Relaxed structures: Cmc21 ZrGeTe4(010) on R-3m Bi2Se3(0001)

2 cells of ZrGeTe4(010) on 6 of Bi2Se3(0001), with [100] along [1-210]; the film is strained by +3.8% and −2.8% in the plane and −0.1% along its normal. The learned potential PET-MAD placed the film on the substrate, for up to three pairs of terminations. DFT then relaxed up to 6 Å on each side of the interface, with the rest of the substrate held and the rest of the film rigid, and the same atoms of each slab alone.

The interface (36 Bi, 12 Ge, 54 Se, 48 Te and 12 Zr atoms), relaxed in r2SCAN+rVV10:
162
Lattice="4.1476 0 0 0 21.5513 0 0 0 67.2" pbc="T T F"
Se 0.008 0.007 7.261
Se 2.082 3.599 7.261
Se 0.008 7.19 7.261
Se 2.082 10.782 7.261
Se 0.008 14.374 7.261
Se 2.082 17.966 7.261
Bi 2.08 1.204 8.799
Bi 0.006 4.795 8.799
Bi 2.08 8.387 8.799
Bi 0.006 11.979 8.799
Bi 2.08 15.571 8.799
Bi 0.006 19.163 8.799
Se 0.005 2.398 10.736
Se 2.079 5.99 10.736
Se 0.005 9.582 10.736
Se 2.079 13.174 10.736
Se 0.005 16.766 10.736
Se 2.079 20.358 10.736
Bi 0 0 12.655
Bi 2.074 3.592 12.655
Bi 0 7.184 12.655
Bi 2.074 10.776 12.655
Bi 0 14.368 12.655
Bi 2.074 17.959 12.655
Se 2.074 1.197 14.214
Se 0 4.789 14.214
Se 2.074 8.381 14.214
Se 0 11.973 14.214
Se 2.074 15.565 14.214
Se 0 19.157 14.214
Se 0 2.395 16.96
Se 2.074 5.987 16.96
Se 0 9.578 16.96
Se 2.074 13.17 16.96
Se 0 16.762 16.96
Se 2.074 20.354 16.96
Bi 0 0 18.519
Bi 2.074 3.592 18.519
Bi 0 7.184 18.519
Bi 2.074 10.776 18.519
Bi 0 14.368 18.519
Bi 2.074 17.959 18.519
Se 2.074 1.197 20.455
Se 0 4.789 20.455
Se 2.074 8.381 20.455
Se 0 11.973 20.455
Se 2.074 15.565 20.455
Se 0 19.157 20.455
Bi 0 2.395 22.39
Bi 2.074 5.987 22.39
Bi 0 9.578 22.39
Bi 2.074 13.17 22.39
Bi 0 16.762 22.39
Bi 2.074 20.354 22.39
Se 0 0 23.949
Se 2.074 3.592 23.949
Se 0 7.184 23.949
Se 2.074 10.776 23.949
Se 0 14.368 23.949
Se 2.074 17.959 23.949
Se 2.074 1.197 26.695
Se 0 4.789 26.695
Se 2.074 8.381 26.695
Se 0 11.973 26.695
Se 2.074 15.565 26.695
Se 0 19.157 26.695
Bi 0 2.395 28.254
Bi 2.074 5.987 28.254
Bi 0 9.578 28.254
Bi 2.074 13.17 28.254
Bi 0 16.762 28.254
Bi 2.074 20.354 28.254
Se 2.074 10.77 30.134
Se 2.073 3.604 30.216
Se 4.147 7.18 30.192
Se 4.147 14.383 30.182
Se 2.072 17.969 30.198
Se 4.147 21.546 30.181
Bi 2.071 1.182 32.136
Bi 4.145 4.795 32.121
Bi 2.071 8.416 32.115
Bi 4.146 11.939 32.059
Bi 2.072 15.569 32.101
Bi 4.144 19.166 32.147
Se 2.073 13.117 33.586
Se 4.145 2.378 33.677
Se 2.072 6.062 33.659
Se 4.145 9.599 33.679
Se 4.146 16.763 33.674
Se 2.07 20.358 33.711
Te 2.067 4.061 36.35
Te 2.066 15.056 36.464
Te 2.067 12.578 37.626
Te 2.067 1.685 37.684
Te 4.139 6.798 37.898
Te 4.14 17.623 37.968
Zr 4.14 3.772 38.47
Zr 4.14 14.605 38.519
Ge 2.065 7.175 39.628
Te 4.139 10.018 39.66
Ge 2.065 17.969 39.695
Te 4.14 20.787 39.686
Ge 4.141 1.777 40.446
Te 2.067 4.638 40.444
Ge 4.141 12.556 40.444
Te 2.066 15.435 40.514
Zr 2.065 9.198 41.655
Zr 2.065 19.982 41.681
Te 2.067 1.412 42.15
Te 2.067 12.187 42.15
Te 4.138 7.166 42.474
Te 4.138 17.942 42.474
Te 4.141 9.549 43.825
Te 4.141 20.324 43.825
Te 4.138 4.161 44.426
Te 4.138 14.936 44.426
Te 4.138 1.775 45.777
Te 4.138 12.551 45.777
Te 2.065 6.805 46.105
Te 2.065 17.581 46.105
Zr 2.065 3.827 46.583
Zr 2.065 14.603 46.583
Ge 4.137 7.154 47.827
Te 2.065 10.002 47.776
Ge 4.137 17.93 47.827
Te 2.065 20.778 47.776
Ge 2.067 1.764 48.547
Ge 2.067 12.54 48.547
Te 4.139 4.616 48.598
Te 4.139 15.392 48.598
Zr 4.142 9.212 49.791
Zr 4.142 19.987 49.791
Te 4.14 1.412 50.271
Te 4.14 12.187 50.271
Te 2.064 7.166 50.594
Te 2.064 17.942 50.594
Te 2.067 9.549 51.946
Te 2.067 20.324 51.946
Te 2.064 4.161 52.547
Te 2.064 14.936 52.547
Te 2.065 1.775 53.898
Te 2.065 12.551 53.898
Te 4.139 6.805 54.225
Te 4.139 17.581 54.225
Zr 4.139 3.827 54.704
Zr 4.139 14.603 54.704
Ge 2.063 7.18 55.925
Te 4.145 10.025 55.889
Ge 2.063 17.956 55.925
Te 4.145 20.8 55.889
Ge 4.14 1.789 56.672
Te 2.062 4.645 56.7
Ge 4.14 12.565 56.672
Te 2.062 15.42 56.7
Zr 2.071 9.198 57.894
Zr 2.071 19.974 57.894
Te 2.066 1.44 58.394
Te 2.066 12.216 58.394
Te 4.142 7.151 58.732
Te 4.142 17.927 58.732
Te 0.001 9.576 59.988
Te 0.001 20.352 59.988

The strained slab of Cmc21 ZrGeTe4(010) alone (12 Ge, 48 Te and 12 Zr atoms), relaxed in r2SCAN+rVV10:
72
Lattice="4.1476 0 0 0 21.5513 0 0 0 38.4" pbc="T T F"
Te 2.066 4.154 7.368
Te 2.066 14.93 7.368
Te 2.065 1.749 8.651
Te 2.065 12.525 8.651
Te 4.138 6.809 8.962
Te 4.138 17.585 8.962
Zr 4.139 3.797 9.487
Zr 4.139 14.573 9.487
Ge 2.064 7.174 10.685
Te 4.138 10.008 10.688
Ge 2.064 17.95 10.685
Te 4.138 20.784 10.688
Ge 4.138 1.777 11.451
Te 2.066 4.635 11.477
Ge 4.138 12.553 11.451
Te 2.066 15.41 11.477
Zr 2.063 9.196 12.681
Zr 2.063 19.972 12.681
Te 2.064 1.405 13.158
Te 2.064 12.181 13.158
Te 4.135 7.159 13.481
Te 4.135 17.935 13.481
Te 4.138 9.542 14.832
Te 4.138 20.317 14.832
Te 4.135 4.154 15.434
Te 4.135 14.93 15.434
Te 4.136 1.768 16.784
Te 4.136 12.544 16.784
Te 2.062 6.799 17.112
Te 2.062 17.574 17.112
Zr 2.062 3.821 17.59
Zr 2.062 14.596 17.59
Ge 4.134 7.148 18.834
Te 2.062 9.995 18.783
Ge 4.134 17.923 18.834
Te 2.062 20.771 18.783
Ge 2.064 1.757 19.554
Te 4.136 4.609 19.605
Ge 2.064 12.533 19.554
Te 4.136 15.385 19.605
Zr 4.139 9.205 20.798
Zr 4.139 19.981 20.798
Te 4.137 1.405 21.278
Te 4.137 12.181 21.278
Te 2.061 7.159 21.602
Te 2.061 17.935 21.602
Te 2.064 9.542 22.953
Te 2.064 20.317 22.953
Te 2.061 4.154 23.554
Te 2.061 14.93 23.554
Te 2.062 1.768 24.905
Te 2.062 12.544 24.905
Te 4.136 6.799 25.233
Te 4.136 17.574 25.233
Zr 4.136 3.821 25.711
Zr 4.136 14.596 25.711
Ge 2.06 7.173 26.932
Te 4.142 10.018 26.896
Ge 2.06 17.949 26.932
Te 4.142 20.794 26.896
Ge 4.137 1.782 27.679
Te 2.059 4.638 27.707
Ge 4.137 12.558 27.679
Te 2.059 15.414 27.707
Zr 2.068 9.192 28.901
Zr 2.068 19.967 28.901
Te 2.063 1.433 29.401
Te 2.063 12.209 29.401
Te 4.139 7.145 29.739
Te 4.139 17.92 29.739
Te 4.145 9.57 30.995
Te 4.145 20.345 30.995
